Relaxed structures: Fm-3m RbI(110) on I-42d CuInSe2(101)

3 cells of RbI(110) on 3 of CuInSe2(101), with [001] along [11-1]; the film is strained by +2.2% and −2.9% in the plane and −0.7% along its normal. The learned potential PET-MAD placed the film on the substrate, for up to three pairs of terminations. DFT then relaxed up to 6 Å on each side of the interface, with the rest of the substrate held and the rest of the film rigid, and the same atoms of each slab alone.

The interface (30 Cu, 21 I, 30 In, 21 Rb and 60 Se atoms), relaxed in r2SCAN+rVV10:
162
Lattice="-2.893 6.4874 0 -14.4651 -6.4874 0 0 0 56" pbc="T T F"
Se -12.857 -4.429 6.965
Se -9.964 2.059 6.965
Se -4.178 2.059 6.965
Cu -14.464 -5.808 7.739
Cu -11.571 0.68 7.739
Cu -5.785 0.68 7.739
Cu -14.17 -3.112 8.333
Cu -8.384 -3.112 8.333
Cu -5.491 3.376 8.333
Se -13.161 -0.758 8.512
Se -7.375 -0.758 8.512
Se -4.482 5.729 8.512
In -11.69 -5.101 9.157
In -8.797 1.387 9.157
In -3.011 1.387 9.157
Se -15.82 -3.203 9.971
Se -10.034 -3.203 9.971
Se -7.141 3.284 9.971
In -11.594 -1.179 10.561
In -5.808 -1.179 10.561
In -2.915 5.309 10.561
Se -13.01 -5.686 11.363
Se -10.117 0.802 11.363
Se -4.331 0.802 11.363
Cu -14.465 -3.834 11.855
Cu -8.679 -3.834 11.855
Cu -5.786 2.654 11.855
Se -13.193 -1.889 12.502
Se -7.407 -1.889 12.502
Se -4.514 4.598 12.502
Cu -14.465 0.055 13.149
Cu -8.679 0.055 13.149
Cu -2.893 0.055 13.149
Se -13.019 1.922 13.64
Se -7.233 1.922 13.64
Se -1.447 1.921 13.64
In -11.572 -2.544 14.444
In -5.786 -2.544 14.444
In -2.893 3.944 14.444
Se -15.737 -0.599 15.092
Se -9.951 -0.599 15.092
Se -4.165 -0.599 15.092
In -14.465 -5.142 15.739
In -11.572 1.345 15.739
In -5.786 1.345 15.739
Se -13.019 -3.12 16.543
Se -7.233 -3.12 16.543
Se -4.34 3.368 16.543
Cu -14.465 -1.253 17.034
Cu -8.679 -1.253 17.034
Cu -2.893 -1.253 17.034
Se -13.193 0.691 17.681
Se -7.407 0.691 17.681
Se -1.621 0.691 17.681
Cu -11.572 -3.852 18.328
Cu -8.679 2.635 18.328
Cu -2.893 2.635 18.328
Se -15.912 -1.986 18.819
Se -10.126 -1.986 18.819
Se -7.233 4.502 18.819
In -14.465 -6.451 19.623
In -11.572 0.037 19.623
In -5.786 0.037 19.623
Se -12.844 -4.506 20.27
Se -9.951 1.981 20.27
Se -4.165 1.981 20.27
In -14.465 -2.562 20.918
In -8.679 -2.562 20.918
In -5.786 3.926 20.918
Se -13.019 -0.54 21.721
Se -7.233 -0.54 21.721
Se -1.447 -0.54 21.721
Cu -11.572 -5.16 22.212
Cu -8.679 1.327 22.212
Cu -2.893 1.327 22.212
Se -10.3 -3.216 22.86
Se -7.407 3.271 22.86
Se -1.621 3.271 22.86
Cu -11.572 -1.272 23.507
Cu -5.786 -1.272 23.507
Cu -2.893 5.216 23.507
Se -15.912 0.595 23.998
Se -10.126 0.595 23.998
Se -4.34 0.595 23.998
In -14.465 -3.87 24.802
In -8.679 -3.87 24.802
In -5.786 2.617 24.802
Se -12.844 -1.926 25.449
Se -7.058 -1.926 25.449
Se -4.165 4.561 25.449
In -14.465 0.018 26.097
In -8.679 0.018 26.097
In -2.893 0.018 26.097
Se -10.135 -4.448 26.893
Se -1.435 2.027 26.923
Se -7.242 2.05 26.895
Cu -11.645 -2.637 27.426
Cu -5.791 -2.572 27.392
Cu -2.907 3.883 27.396
Se -16.078 -0.666 28.042
Se -10.323 -0.676 27.97
Se -4.552 -0.597 28.007
Cu -11.573 1.268 28.637
Cu -5.833 1.324 28.715
Cu -14.522 -5.259 28.75
Se -10.169 3.17 29.132
Se -13.015 -3.422 29.249
Se -4.433 3.252 29.165
In -8.686 -1.227 29.902
In -14.429 -1.303 29.962
In -2.968 -1.169 29.988
Se -12.659 0.482 30.617
Se -7.044 0.649 30.672
Se -1.328 0.707 30.74
In -11.264 -4.004 31.106
In -8.539 2.691 31.081
In -2.793 2.816 31.112
Se -10.004 -1.967 31.978
Se -4.472 -1.732 32.014
Se -15.869 -1.758 32.055
Rb -12.808 -1.272 33.633
I -4.318 2.579 33.582
I -9.754 1.959 33.658
I -12.195 -4.844 33.757
Rb -7.421 -0.87 33.76
Rb -2.102 -0.176 33.939
Rb -16.438 -1.162 36.224
Rb -6.913 2.895 36.176
I -15.111 -4.403 36.447
I -10.409 -1.517 36.362
Rb -12.031 1.694 36.382
I -5.24 -0.298 36.457
Rb -12.71 -3.158 38.822
Rb -7.888 -0.995 38.822
I -14.156 0.086 38.822
Rb -3.066 1.167 38.822
I -9.334 2.249 38.822
I -4.513 4.411 38.822
I -15.12 -4.239 41.392
I -10.299 -2.076 41.392
Rb -16.567 -0.995 41.392
I -5.477 0.086 41.392
Rb -11.745 1.167 41.392
Rb -6.923 3.33 41.392
Rb -12.71 -3.158 43.961
Rb -7.888 -0.995 43.961
I -14.156 0.086 43.961
Rb -3.066 1.167 43.961
I -9.334 2.249 43.961
I -4.513 4.411 43.961
I -15.12 -4.236 46.565
I -10.298 -2.074 46.565
Rb -16.563 -0.995 46.553
I -5.476 0.089 46.565
Rb -11.741 1.167 46.553
Rb -6.92 3.33 46.553
Rb -12.7 -3.159 48.982
Rb -7.879 -0.996 48.982
Rb -3.057 1.166 48.982
I -14.159 0.086 49.05
I -9.337 2.249 49.05
I -4.515 4.411 49.05

The strained slab of Fm-3m RbI(110) alone (21 I and 21 Rb atoms), relaxed in r2SCAN+rVV10:
42
Lattice="-2.893 6.4874 0 -14.4651 -6.4874 0 0 0 28.8" pbc="T T F"
I -14.177 0.08 6.738
I -9.35 2.229 6.742
I -4.536 4.395 6.737
Rb -12.663 -3.146 6.827
Rb -7.843 -0.992 6.82
Rb -3.026 1.176 6.828
I -15.092 -4.231 9.249
Rb -16.574 -1.007 9.225
Rb -11.746 1.149 9.236
Rb -6.927 3.321 9.234
I -10.267 -2.075 9.252
I -5.454 0.092 9.251
Rb -12.699 -3.162 11.835
Rb -7.878 -1 11.835
I -14.146 0.081 11.835
Rb -3.056 1.163 11.835
I -9.324 2.244 11.835
I -4.503 4.406 11.835
I -15.11 -4.244 14.404
I -10.289 -2.081 14.404
Rb -16.557 -1 14.404
I -5.467 0.081 14.404
Rb -11.735 1.163 14.404
Rb -6.913 3.325 14.404
Rb -12.699 -3.162 16.974
Rb -7.878 -1 16.974
I -14.146 0.081 16.974
Rb -3.056 1.163 16.974
I -9.324 2.244 16.974
I -4.503 4.406 16.974
I -15.11 -4.241 19.578
I -10.288 -2.078 19.578
Rb -16.553 -1 19.565
I -5.466 0.084 19.578
Rb -11.731 1.163 19.565
Rb -6.91 3.325 19.565
Rb -12.69 -3.163 21.994
Rb -7.868 -1.001 21.994
Rb -3.047 1.161 21.994
I -14.148 0.082 22.063
I -9.327 2.244 22.063
I -4.505 4.406 22.063

The interface (30 Cu, 21 I, 30 In, 21 Rb and 60 Se atoms), relaxed in r2SCAN+rVV10:
162
Lattice="-2.893 6.4874 0 -14.4651 -6.4874 0 0 0 56" pbc="T T F"
Se -13.08 -0.687 6.909
Se -7.294 -0.687 6.909
Se -4.401 5.8 6.909
Se -15.65 -3.128 8.077
Se -9.864 -3.128 8.077
Se -6.971 3.359 8.077
In -14.028 1.174 8.285
In -8.242 1.174 8.285
In -2.456 1.174 8.285
In -11.549 -1.331 8.852
In -5.763 -1.331 8.852
In -2.87 5.156 8.852
Se -13.145 -5.708 9.812
Se -10.252 0.78 9.812
Se -4.466 0.78 9.812
Cu -14.609 -3.773 10.134
Cu -8.823 -3.773 10.134
Cu -5.93 2.715 10.134
Se -13.173 -1.92 10.847
Se -7.387 -1.92 10.847
Se -4.494 4.567 10.847
Cu -14.447 0.029 11.476
Cu -8.661 0.029 11.476
Cu -2.875 0.029 11.476
Se -13.031 1.921 12.003
Se -7.245 1.921 12.003
Se -1.458 1.921 12.003
In -11.572 -2.544 12.798
In -5.786 -2.544 12.798
In -2.893 3.944 12.798
Se -15.737 -0.599 13.445
Se -9.951 -0.599 13.445
Se -4.165 -0.599 13.445
In -14.465 -5.142 14.093
In -11.572 1.345 14.093
In -5.786 1.345 14.093
Se -13.019 -3.12 14.896
Se -7.233 -3.12 14.896
Se -4.34 3.368 14.896
Cu -14.465 -1.253 15.387
Cu -8.679 -1.253 15.387
Cu -2.893 -1.253 15.387
Se -13.193 0.691 16.035
Se -7.407 0.691 16.035
Se -1.621 0.691 16.035
Cu -11.572 -3.852 16.682
Cu -8.679 2.635 16.682
Cu -2.893 2.635 16.682
Se -15.912 -1.986 17.173
Se -10.126 -1.986 17.173
Se -7.233 4.502 17.173
In -14.465 -6.451 17.977
In -11.572 0.037 17.977
In -5.786 0.037 17.977
Se -12.844 -4.506 18.624
Se -9.951 1.981 18.624
Se -4.165 1.981 18.624
In -14.465 -2.562 19.272
In -8.679 -2.562 19.272
In -5.786 3.926 19.272
Se -13.019 -0.54 20.075
Se -7.233 -0.54 20.075
Se -1.447 -0.54 20.075
Cu -11.572 -5.16 20.566
Cu -8.679 1.327 20.566
Cu -2.893 1.327 20.566
Se -10.3 -3.216 21.214
Se -7.407 3.271 21.214
Se -1.621 3.271 21.214
Cu -11.572 -1.272 21.861
Cu -5.786 -1.272 21.861
Cu -2.893 5.216 21.861
Se -15.912 0.595 22.352
Se -10.126 0.595 22.352
Se -4.34 0.595 22.352
In -14.465 -3.87 23.156
In -8.679 -3.87 23.156
In -5.786 2.617 23.156
Se -12.844 -1.926 23.803
Se -7.058 -1.926 23.803
Se -4.165 4.561 23.803
In -14.465 0.018 24.45
In -8.679 0.018 24.45
In -2.893 0.018 24.45
Se -10.126 -4.447 25.254
Se -7.233 2.041 25.254
Se -1.447 2.041 25.254
Cu -11.572 -2.58 25.745
Cu -5.786 -2.58 25.745
Cu -2.893 3.907 25.745
Se -16.086 -0.636 26.392
Se -10.3 -0.636 26.392
Se -4.514 -0.636 26.392
Cu -14.453 -5.179 27.014
Cu -11.584 1.306 27.053
Cu -5.788 1.31 27.056
Se -13.047 -3.295 27.486
Se -10.082 3.126 27.547
Se -4.325 3.159 27.548
In -8.698 -1.38 28.302
In -14.45 -1.264 28.319
In -5.768 5.175 28.321
Se -1.307 0.685 28.912
Se -7.123 0.611 28.953
Se -12.914 0.747 28.993
In -11.773 -3.881 29.678
In -8.746 2.539 29.739
In -2.89 2.639 29.688
Se -10.348 -1.713 30.321
Cu -14.021 -6.159 30.414
Se -15.888 -1.788 30.408
Cu -5.36 0.335 30.421
Se -7.179 4.53 30.462
Cu -8.762 -3.179 30.996
Cu -11.674 0.495 30.997
Cu -6.006 2.915 31.718
Se -13.148 -4.465 31.754
Se -4.042 1.678 31.761
Se -10.076 1.996 31.885
Cu -14.481 -2.547 32.218
I -12.816 -0.612 33.148
Rb -5.847 -1.209 33.585
Rb -1.03 0.507 33.66
Rb -10.638 -3.542 33.779
I -7.059 2.171 34.043
I -1.972 3.943 34.048
I -8.194 -2.325 36.218
Rb -9.599 0.936 36.239
I -12.91 -4.622 36.342
I -3.335 -0.328 36.292
Rb -14.275 -1.336 36.432
Rb -4.574 2.996 36.367
Rb -10.493 -3.469 38.866
Rb -5.671 -1.307 38.866
I -11.939 -0.225 38.866
Rb -0.849 0.856 38.866
I -7.117 1.937 38.866
I -2.296 4.1 38.866
I -12.903 -4.55 41.435
I -8.082 -2.388 41.435
Rb -14.35 -1.307 41.435
I -3.26 -0.225 41.435
Rb -9.528 0.856 41.435
Rb -4.707 3.018 41.435
Rb -10.493 -3.469 44.005
Rb -5.671 -1.307 44.005
I -11.939 -0.225 44.005
Rb -0.849 0.856 44.005
I -7.117 1.937 44.005
I -2.296 4.1 44.005
I -12.903 -4.548 46.609
I -8.081 -2.385 46.609
Rb -14.346 -1.306 46.596
I -3.259 -0.223 46.609
Rb -9.524 0.856 46.596
Rb -4.703 3.018 46.596
Rb -10.483 -3.47 49.025
Rb -5.662 -1.308 49.025
Rb -0.84 0.855 49.025
I -11.942 -0.225 49.093
I -7.12 1.937 49.093
I -2.298 4.1 49.093
